Relaxed structures: Fm-3m Al(110) on P2/c GdTaO4(001)

8 cells of Al(110) on 3 of GdTaO4(001), with [1-10] along [010]; the film is strained by −2.9% and −3.1% in the plane and +3.3% along its normal. The learned potential PET-MAD placed the film on the substrate, for up to three pairs of terminations. DFT then relaxed up to 6 Å on each side of the interface, with the rest of the substrate held and the rest of the film rigid, and the same atoms of each slab alone.

The interface (Al72Gd21O84Ta21), relaxed in r2SCAN+rVV10:
198
Lattice="0 5.4617 0 -15.4229 0 0 0 0 44.8" pbc="T T F"
O -15.173 2.74 6.767
O -10.032 2.74 6.767
O -4.891 2.74 6.767
O -12.047 5.14 6.95
O -6.906 5.14 6.95
O -1.765 5.14 6.95
Ta -10.941 3.945 7.814
Ta -5.8 3.945 7.814
Ta -0.659 3.945 7.814
Gd -13.541 1.294 7.867
Gd -8.4 1.294 7.867
Gd -3.26 1.294 7.867
O -14.756 5.08 8.564
O -9.615 5.08 8.564
O -4.474 5.08 8.564
O -12.261 2.975 8.904
O -7.12 2.975 8.904
O -1.979 2.975 8.904
O -14.933 2.45 9.37
O -9.792 2.45 9.37
O -4.651 2.45 9.37
O -12.327 0.409 9.634
O -7.186 0.409 9.634
O -2.045 0.409 9.634
Gd -13.729 4.163 10.449
Gd -8.588 4.163 10.449
Gd -3.448 4.163 10.449
Ta -11.141 1.624 10.459
Ta -6 1.624 10.459
Ta -0.859 1.624 10.459
O -15.132 0.396 11.257
O -9.991 0.396 11.257
O -4.85 0.396 11.257
O -12.494 2.407 11.673
O -7.353 2.407 11.673
O -2.212 2.407 11.673
O -15.253 3.023 11.877
O -10.112 3.023 11.877
O -4.971 3.023 11.877
O -12.641 5.005 12.299
O -7.5 5.005 12.299
O -2.359 5.005 12.299
Gd -14.03 1.283 13.082
Gd -8.889 1.283 13.082
Gd -3.748 1.283 13.082
Ta -11.46 3.785 13.082
Ta -6.319 3.785 13.082
Ta -1.178 3.785 13.082
O -15.419 5.005 13.864
O -10.278 5.005 13.864
O -5.137 5.005 13.864
O -10.435 2.394 14.449
O -5.294 2.394 14.449
O -0.153 2.394 14.449
O -12.794 3.068 14.36
O -7.653 3.068 14.36
O -2.512 3.068 14.36
O -12.951 0.457 14.944
O -7.81 0.457 14.944
O -2.669 0.457 14.944
Ta -11.769 1.676 15.727
Ta -6.628 1.676 15.727
Ta -1.487 1.676 15.727
Gd -14.34 4.179 15.727
Gd -9.199 4.179 15.727
Gd -4.058 4.179 15.727
O -10.588 0.457 16.509
O -5.447 0.457 16.509
O -0.306 0.457 16.509
O -13.103 2.394 17.004
O -7.962 2.394 17.004
O -2.821 2.394 17.004
O -10.745 3.068 17.094
O -5.604 3.068 17.094
O -0.463 3.068 17.094
O -13.26 5.005 17.589
O -8.119 5.005 17.589
O -2.978 5.005 17.589
Gd -14.649 1.283 18.372
Gd -9.508 1.283 18.372
Gd -4.367 1.283 18.372
Ta -12.079 3.785 18.372
Ta -6.938 3.785 18.372
Ta -1.797 3.785 18.372
O -10.897 5.005 19.154
O -5.756 5.005 19.154
O -0.615 5.005 19.154
O -8.275 3.042 19.591
O -3.136 3.047 19.621
O -13.41 3.06 19.633
O -11.06 2.345 19.726
O -5.901 2.397 19.79
O -0.761 2.431 19.786
O -3.265 0.436 20.243
O -8.411 0.458 20.207
O -13.586 0.449 20.273
Gd -9.75 4.188 20.935
Ta -12.409 1.69 21.017
Ta -7.241 1.665 21.027
Ta -2.116 1.673 21.034
Gd -14.995 4.185 21.064
Gd -4.633 4.158 21.061
O -6.178 0.345 21.847
O -0.877 0.504 21.808
O -11.461 0.295 22.018
O -8.592 2.5 22.138
O -3.423 2.436 22.232
O -13.649 2.521 22.23
O -11.179 3.047 22.252
O -6.168 2.987 22.486
O -1.048 3.073 22.554
O -8.889 5.134 22.897
O -3.609 5.032 22.954
O -14.005 4.979 23.085
Ta -12.321 4.213 23.358
Ta -7.502 4.013 23.52
Gd -15.206 1.382 23.635
Gd -4.914 1.197 23.68
Gd -10.091 1.486 23.751
Ta -2.377 3.81 23.816
O -6.424 5.119 24.443
O -1.327 5.335 24.42
O -12.093 2.77 24.6
O -11.563 5.395 24.629
O -8.342 2.813 24.728
O -3.797 2.856 24.758
Al -1.01 5.435 26.234
Al -0.934 2.741 26.258
Al -12.106 0.027 26.424
Al -12.221 2.748 26.424
Al -4.306 2.82 26.514
Al -8.377 2.799 26.574
Al -8.416 0.075 26.708
Al -4.414 0.075 26.714
Al -14.277 1.353 27.436
Al -14.268 4.132 27.5
Al -10.376 1.44 27.942
Al -6.419 1.462 27.917
Al -6.409 4.148 27.935
Al -2.503 1.413 28.043
Al -10.367 4.128 27.971
Al -2.513 4.139 28.053
Al -12.397 0.047 29.309
Al -0.502 0.039 29.333
Al -12.417 2.772 29.29
Al -0.491 2.763 29.312
Al -8.402 0.063 29.439
Al -8.402 2.791 29.436
Al -4.503 2.788 29.444
Al -4.503 0.064 29.459
Al -10.374 1.415 30.799
Al -6.453 1.413 30.836
Al -2.539 1.417 30.83
Al -10.37 4.159 30.807
Al -6.45 4.166 30.837
Al -2.537 4.154 30.844
Al -14.152 1.409 30.889
Al -14.148 4.144 30.884
Al -12.231 0.052 32.334
Al -8.376 0.052 32.334
Al -4.52 0.052 32.334
Al -0.664 0.052 32.334
Al -12.231 2.783 32.334
Al -8.376 2.783 32.334
Al -4.52 2.783 32.334
Al -0.664 2.783 32.334
Al -14.161 1.414 33.803
Al -10.305 1.414 33.803
Al -6.449 1.414 33.803
Al -2.593 1.414 33.803
Al -14.161 4.145 33.803
Al -10.305 4.145 33.803
Al -6.449 4.145 33.803
Al -2.593 4.145 33.803
Al -12.23 0.044 35.233
Al -8.374 0.044 35.233
Al -4.518 0.044 35.233
Al -0.662 0.044 35.233
Al -12.23 2.775 35.233
Al -8.374 2.775 35.233
Al -4.518 2.775 35.233
Al -0.662 2.775 35.233
Al -14.157 1.405 36.714
Al -10.301 1.405 36.714
Al -6.446 1.405 36.714
Al -2.59 1.405 36.714
Al -14.157 4.136 36.714
Al -10.301 4.136 36.714
Al -6.446 4.136 36.714
Al -2.59 4.136 36.714
Al -12.229 0.037 38.119
Al -8.373 0.037 38.119
Al -4.517 0.037 38.119
Al -0.661 0.037 38.119
Al -12.229 2.768 38.119
Al -8.373 2.768 38.119
Al -4.517 2.768 38.119
Al -0.661 2.768 38.119

The strained slab of Fm-3m Al(110) alone (Al72), relaxed in r2SCAN+rVV10:
72
Lattice="0 5.4617 0 -15.4229 0 0 0 0 25.6" pbc="T T F"
Al -12.21 0.056 7.036
Al -8.354 0.056 7.036
Al -4.498 0.056 7.036
Al -0.643 0.056 7.036
Al -12.21 2.786 7.036
Al -8.354 2.786 7.036
Al -4.498 2.786 7.036
Al -0.643 2.786 7.036
Al -14.138 1.422 8.431
Al -10.282 1.422 8.431
Al -6.426 1.422 8.431
Al -2.57 1.422 8.431
Al -14.138 4.153 8.431
Al -10.282 4.153 8.431
Al -6.426 4.153 8.431
Al -2.57 4.153 8.431
Al -12.21 0.059 9.885
Al -8.354 0.059 9.885
Al -4.498 0.059 9.885
Al -0.642 0.059 9.885
Al -12.21 2.79 9.885
Al -8.354 2.79 9.885
Al -4.498 2.79 9.885
Al -0.642 2.79 9.885
Al -14.138 1.427 11.31
Al -10.282 1.427 11.31
Al -6.426 1.427 11.31
Al -2.571 1.427 11.31
Al -14.138 4.158 11.31
Al -10.282 4.158 11.31
Al -6.426 4.158 11.31
Al -2.571 4.158 11.31
Al -12.21 0.065 12.798
Al -8.354 0.065 12.798
Al -4.498 0.065 12.798
Al -0.643 0.065 12.798
Al -12.21 2.796 12.798
Al -8.354 2.796 12.798
Al -4.498 2.796 12.798
Al -0.643 2.796 12.798
Al -14.139 1.427 14.267
Al -10.283 1.427 14.267
Al -6.428 1.427 14.267
Al -2.572 1.427 14.267
Al -14.139 4.158 14.267
Al -10.283 4.158 14.267
Al -6.428 4.158 14.267
Al -2.572 4.158 14.267
Al -12.208 0.057 15.697
Al -8.352 0.057 15.697
Al -4.497 0.057 15.697
Al -0.641 0.057 15.697
Al -12.208 2.788 15.697
Al -8.352 2.788 15.697
Al -4.497 2.788 15.697
Al -0.641 2.788 15.697
Al -14.136 1.418 17.178
Al -10.28 1.418 17.178
Al -6.424 1.418 17.178
Al -2.569 1.418 17.178
Al -14.136 4.149 17.178
Al -10.28 4.149 17.178
Al -6.424 4.149 17.178
Al -2.569 4.149 17.178
Al -12.207 0.05 18.583
Al -8.352 0.05 18.583
Al -4.496 0.05 18.583
Al -0.64 0.05 18.583
Al -12.207 2.781 18.583
Al -8.352 2.781 18.583
Al -4.496 2.781 18.583
Al -0.64 2.781 18.583
